Relaxed structures: I41/amd NbBO4(110) on P-31m SrSb2O6(11-20)

2 cells of NbBO4(110) on 1 of SrSb2O6(11-20), with [001] along [0001]; the film is strained by +4.2% and −2.5% in the plane and −0.8% along its normal. The learned potential PET-MAD placed the film on the substrate, for up to three pairs of terminations. DFT then relaxed up to 6 Å on each side of the interface, with the rest of the substrate held and the rest of the film rigid, and the same atoms of each slab alone.

The interface (16 B, 16 Nb, 106 O, 14 Sb and 7 Sr atoms), relaxed in r2SCAN+rVV10:
159
Lattice="5.3474 0 0 0 9.1558 0 0 0 50.4" pbc="T T F"
O 1.588 1.703 7.314
O 1.588 7.448 7.311
O 1.15 4.577 7.895
Sr 0.118 9.154 8.326
Sb 2.303 3.039 8.377
Sb 2.304 6.115 8.375
O 3.579 4.576 8.641
O 3.697 1.841 9.303
O 3.698 7.312 9.302
O 1.461 2.849 10.137
O 1.457 6.308 10.132
O 1.571 -0.001 10.344
Sr 5.216 4.577 10.899
Sb 2.681 1.53 11.001
Sb 2.68 7.623 10.999
O 3.814 9.153 11.602
O 3.788 2.849 12
O 3.786 6.303 11.999
O 1.566 1.726 12.654
O 1.566 7.43 12.654
O 1.566 4.578 12.999
Sr 0 0 13.65
Sb 2.674 3.052 13.65
Sb 2.674 6.104 13.65
O 3.781 4.578 14.301
O 3.781 1.726 14.646
O 3.781 7.43 14.646
O 1.566 2.852 15.297
O 1.566 6.303 15.297
O 1.566 0 15.643
Sb 2.674 1.526 16.293
Sr 0 4.578 16.293
Sb 2.674 7.63 16.293
O 3.781 0 16.944
O 3.781 2.852 17.289
O 3.781 6.303 17.289
O 1.566 1.726 17.94
O 1.566 7.43 17.94
O 1.566 4.578 18.286
Sr 0 0 18.936
Sb 2.674 3.052 18.936
Sb 2.674 6.104 18.936
O 3.781 4.578 19.587
O 3.777 1.732 19.936
O 3.77 7.46 19.885
O 1.592 2.876 20.616
O 1.58 6.314 20.587
O 1.549 0.022 20.969
Sb 2.693 7.656 21.538
Sb 2.693 1.543 21.603
Sr 5.335 4.583 21.627
O 3.807 0.012 22.173
O 3.903 6.447 22.525
O 3.875 2.76 22.645
O 1.639 7.423 23.225
O 1.667 1.713 23.296
O 1.729 4.687 23.38
Sr 0.014 8.977 24.07
Sb 2.707 3.181 24.211
Sb 2.811 6.133 24.163
O 4.029 4.622 24.59
O 3.685 7.512 25.212
O 1.241 3.155 25.523
O 3.331 2.041 25.744
O 2.381 5.668 26.121
O 0.517 7.176 26.088
O 0.033 0.908 26.242
B 4.292 1.651 26.827
Nb 1.536 1.947 26.938
B 1.444 6.46 26.897
Nb 4.18 6.561 26.945
O 3.239 0.99 27.646
O 5.006 2.692 27.602
O 0.5 5.603 27.665
O 2.372 7.289 27.705
O 1.859 3.359 28.284
O 3.708 4.973 28.277
O 4.547 7.959 28.288
O 1.085 0.416 28.422
Nb 0.078 4.14 29.051
B 2.783 4.186 29.083
Nb 2.769 8.724 29.111
B 0.137 8.761 29.129
O 4.508 0.358 29.897
O 3.71 3.369 29.861
O 1.825 4.952 29.855
O 1.034 7.912 29.901
O 2.391 1.062 30.506
O 0.499 2.645 30.463
O 5.049 5.637 30.479
O 3.177 7.227 30.477
B 1.439 1.859 31.267
Nb 4.112 1.859 31.27
Nb 1.439 6.437 31.27
B 4.112 6.437 31.267
O 0.505 1.058 32.059
O 2.373 2.667 32.052
O 3.178 5.636 32.059
O 5.047 7.245 32.052
O 3.71 0.376 32.665
O 4.514 3.348 32.658
O 1.037 4.954 32.665
O 1.841 7.926 32.658
Nb 2.776 4.149 33.449
Nb 0.102 8.727 33.449
B 0.101 4.148 33.452
B 2.775 8.726 33.452
O 1.044 3.367 34.244
O 3.717 7.944 34.244
O 1.835 0.346 34.25
O 4.508 4.924 34.25
O 5.053 1.078 34.835
O 3.17 2.634 34.831
O 2.38 5.656 34.835
O 0.496 7.212 34.831
Nb 1.439 1.859 35.632
B 4.112 1.859 35.629
B 1.439 6.437 35.629
Nb 4.112 6.437 35.632
O 3.178 1.058 36.421
O 5.047 2.667 36.414
O 0.505 5.636 36.421
O 2.373 7.245 36.414
O 1.037 0.376 37.027
O 1.841 3.348 37.02
O 3.71 4.954 37.027
O 4.514 7.926 37.02
Nb 0.102 4.149 37.811
B 2.775 4.148 37.814
B 0.101 8.726 37.814
Nb 2.776 8.727 37.811
O 4.51 0.356 38.605
O 3.715 3.358 38.601
O 1.836 4.934 38.605
O 1.041 7.936 38.601
O 2.38 1.075 39.187
O 0.499 2.643 39.187
O 5.054 5.652 39.187
O 3.173 7.221 39.187
B 1.441 1.859 39.955
Nb 4.114 1.86 40.002
Nb 1.44 6.438 40.002
B 4.114 6.437 39.955
O 0.522 1.027 40.748
O 2.36 2.695 40.746
O 3.196 5.605 40.748
O 5.034 7.273 40.746
O 3.632 0.502 41.457
O 4.597 3.215 41.46
O 0.958 5.08 41.457
O 1.923 7.793 41.46
Nb 2.781 4.149 42.063
Nb 0.107 8.726 42.063
B 0.105 4.15 42.318
B 2.779 8.728 42.318
O 1.633 0.135 43.068
O 1.254 3.59 43.069
O 4.307 4.712 43.068
O 3.928 8.168 43.069

The strained slab of I41/amd NbBO4(110) alone (16 B, 16 Nb and 64 O atoms), relaxed in r2SCAN+rVV10:
96
Lattice="5.3474 0 0 0 9.1558 0 0 0 30.24" pbc="T T F"
O 5.256 1.299 6.604
O 2.963 2.437 6.603
O 2.582 5.878 6.605
O 0.29 7.014 6.603
B 4.11 1.869 7.346
B 1.436 6.447 7.347
Nb 1.436 1.869 7.599
Nb 4.11 6.447 7.599
O 3.247 0.94 8.203
O 4.974 2.801 8.2
O 0.573 5.517 8.202
O 2.301 7.379 8.2
O 1.023 0.406 8.912
O 1.848 3.334 8.911
O 3.697 4.984 8.912
O 4.522 7.912 8.911
Nb 0.099 4.158 9.659
B 2.773 4.158 9.702
B 0.099 8.736 9.702
Nb 2.773 8.736 9.659
O 4.506 0.367 10.471
O 3.714 3.369 10.468
O 1.832 4.944 10.471
O 1.04 7.947 10.468
O 2.377 1.079 11.058
O 0.494 2.655 11.053
O 5.051 5.657 11.058
O 3.168 7.233 11.053
B 1.436 1.869 11.847
B 4.109 6.447 11.847
Nb 4.11 1.869 11.85
Nb 1.436 6.447 11.85
O 0.502 1.068 12.64
O 2.37 2.678 12.632
O 3.175 5.646 12.64
O 5.044 7.256 12.632
O 3.708 0.387 13.245
O 4.511 3.358 13.239
O 1.034 4.965 13.245
O 1.838 7.936 13.239
B 0.098 4.158 14.032
Nb 2.773 4.16 14.029
Nb 0.099 8.738 14.029
B 2.772 8.736 14.032
O 1.832 0.356 14.83
O 1.041 3.377 14.825
O 4.505 4.934 14.83
O 3.714 7.955 14.825
O 5.051 1.089 15.415
O 3.167 2.644 15.411
O 2.377 5.667 15.415
O 0.494 7.222 15.411
Nb 1.436 1.869 16.212
B 4.109 1.869 16.209
B 1.436 6.447 16.209
Nb 4.11 6.447 16.212
O 3.175 1.068 17.001
O 5.044 2.678 16.994
O 0.502 5.646 17.001
O 2.37 7.256 16.994
O 1.034 0.387 17.607
O 1.838 3.358 17.6
O 3.708 4.965 17.607
O 4.511 7.936 17.6
Nb 0.099 4.16 18.391
B 2.772 4.158 18.394
B 0.098 8.736 18.394
Nb 2.773 8.738 18.391
O 4.507 0.367 19.185
O 3.712 3.369 19.181
O 1.833 4.945 19.185
O 1.038 7.947 19.181
O 2.378 1.085 19.767
O 0.496 2.654 19.767
O 5.051 5.663 19.767
O 3.17 7.232 19.767
B 1.438 1.87 20.535
B 4.112 6.448 20.535
Nb 4.111 1.87 20.582
Nb 1.438 6.448 20.582
O 0.519 1.038 21.328
O 2.357 2.705 21.326
O 3.193 5.616 21.328
O 5.031 7.283 21.326
O 3.629 0.512 22.037
O 4.594 3.225 22.04
O 0.956 5.09 22.037
O 1.92 7.803 22.04
Nb 2.778 4.159 22.643
Nb 0.104 8.737 22.643
B 0.102 4.161 22.899
B 2.776 8.738 22.899
O 1.63 0.145 23.648
O 1.252 3.601 23.649
O 4.304 4.723 23.648
O 3.925 8.179 23.649
